Relaxed crystal structures

Al4TiO8 (C2/m), relaxed in HSE06:
{"group": "C2/m", "cell": {"a": 11.722, "b": 2.931, "c": 9.225, "beta": 123.77}, "sites": [["Al", "4i", 0.2383, 0, 0.6328], ["Al", "4i", 0.4638, 0, 0.2899], ["Ti", "2a", 0, 0, 0], ["O", "4i", 0.1046, 0, 0.6848], ["O", "4i", 0.1699, 0, 0.2251], ["O", "4i", 0.356, 0, 0.5429], ["O", "4i", 0.4403, 0, 0.0839]]}

In4TiO8 (C2/m), relaxed in HSE06:
{"group": "C2/m", "cell": {"a": 13.429, "b": 3.258, "c": 10.215, "beta": 125.87}, "sites": [["In", "4i", 0.2439, 0, 0.6416], ["In", "4i", 0.4618, 0, 0.2763], ["Ti", "2a", 0, 0, 0], ["O", "4i", 0.1147, 0, 0.6987], ["O", "4i", 0.1497, 0, 0.2094], ["O", "4i", 0.352, 0, 0.5362], ["O", "4i", 0.446, 0, 0.0653]]}

Al4ZrO8 (C2/m), relaxed in HSE06:
{"group": "C2/m", "cell": {"a": 11.63, "b": 3.022, "c": 9.416, "beta": 122.42}, "sites": [["Al", "4i", 0.2368, 0, 0.6285], ["Al", "4i", 0.4647, 0, 0.2982], ["Zr", "2a", 0, 0, 0], ["O", "4i", 0.0996, 0, 0.6755], ["O", "4i", 0.1788, 0, 0.2352], ["O", "4i", 0.3562, 0, 0.5446], ["O", "4i", 0.4383, 0, 0.0952]]}
